Relaxed crystal structures

Lu2PtO4 (Cmce), relaxed in r2SCAN:
{"group": "Cmce", "cell": {"a": 11.744, "b": 5.497, "c": 5.493}, "sites": [["Lu", "8d", 0.3382, 0, 0], ["Pt", "4a", 0, 0, 0], ["O", "8e", 0.25, 0.2412, 0.25], ["O", "8f", 0, 0.1685, 0.6685]]}

LuRhO3 (Pnma), relaxed in HSE06:
{"group": "Pbnm", "cell": {"a": 5.193, "b": 5.641, "c": 7.525}, "sites": [["Lu", "4c", 0.9717, 0.0808, 0.25], ["Rh", "4b", 0.5, 0, 0], ["O", "4c", 0.1355, 0.4452, 0.25], ["O", "8d", 0.6795, 0.3099, 0.0647]]}

LuRh3O6 (C2/m), relaxed in r2SCAN:
{"group": "C2/m", "cell": {"a": 5.328, "b": 9.191, "c": 5.245, "beta": 109.6}, "sites": [["Lu", "2b", 0, 0.5, 0], ["Rh", "2c", 0, 0, 0.5], ["Rh", "4h", 0, 0.3315, 0.5], ["O", "4i", 0.2699, 0, 0.2919], ["O", "8j", 0.2598, 0.3363, 0.2876]]}

LuCo3O6 (C2/m), relaxed in r2SCAN:
{"group": "C2/m", "cell": {"a": 4.877, "b": 8.438, "c": 5.34, "beta": 107.65}, "sites": [["Lu", "2b", 0, 0.5, 0], ["Co", "2c", 0, 0, 0.5], ["Co", "4h", 0, 0.3316, 0.5], ["O", "4i", 0.2721, 0, 0.3045], ["O", "8j", 0.2657, 0.3352, 0.3023]]}

LuCo3O6 (Cmcm), relaxed in r2SCAN:
{"group": "Cmcm", "cell": {"a": 8.413, "b": 4.865, "c": 10.258}, "sites": [["Lu", "4c", 0, 0.6669, 0.25], ["Co", "4a", 0, 0, 0], ["Co", "8e", 0.3317, 0, 0], ["O", "8f", 0, 0.3384, 0.0973], ["O", "16h", 0.3359, 0.3307, 0.0985]]}

LuCo3O6 (Pnma), relaxed in r2SCAN:
{"group": "Pnma", "cell": {"a": 8.702, "b": 8.427, "c": 10.212}, "sites": [["Lu", "8d", 0.7622, 0.5544, 0.6652], ["Co", "4c", 0.4121, 0.25, 0.098], ["Co", "8d", 0.4144, 0.5869, 0.0971], ["Co", "4c", 0.4467, 0.25, 0.6212], ["Co", "8d", 0.4457, 0.5846, 0.6102], ["O", "4c", 0.2007, 0.25, 0.1661], ["O", "8d", 0.1957, 0.58, 0.1545], ["O", "4c", 0.1167, 0.25, 0.4652], ["O", "8d", 0.1138, 0.5856, 0.4754], ["O", "4c", 0.5488, 0.25, 0.7861], ["O", "8d", 0.5334, 0.58, 0.786], ["O", "4c", 0.4087, 0.25, 0.4287], ["O", "8d", 0.4185, 0.5826, 0.4292]]}

LuCo3O6 (P212121), relaxed in r2SCAN:
{"group": "P2_12_12_1", "cell": {"a": 8.695, "b": 8.446, "c": 10.223}, "sites": [["Lu", "4a", 0.762, 0.2762, 0.4142], ["Lu", "4a", 0.7632, 0.8896, 0.4154], ["Co", "4a", 0.4151, 0.2504, 0.847], ["Co", "4a", 0.4132, 0.5819, 0.8479], ["Co", "4a", 0.4133, 0.9186, 0.8475], ["Co", "4a", 0.4446, 0.2501, 0.36], ["Co", "4a", 0.4516, 0.5828, 0.3631], ["Co", "4a", 0.4401, 0.9167, 0.3677], ["O", "4a", 0.197, 0.252, 0.9046], ["O", "4a", 0.1982, 0.5847, 0.914], ["O", "4a", 0.1997, 0.9147, 0.9074], ["O", "4a", 0.1147, 0.2476, 0.2273], ["O", "4a", 0.1192, 0.5836, 0.2179], ["O", "4a", 0.1119, 0.9179, 0.2248], ["O", "4a", 0.5328, 0.2492, 0.5359], ["O", "4a", 0.5198, 0.5857, 0.5412], ["O", "4a", 0.5464, 0.9155, 0.5351], ["O", "4a", 0.4184, 0.2515, 0.1788], ["O", "4a", 0.4134, 0.5832, 0.177], ["O", "4a", 0.4149, 0.9151, 0.1814]]}
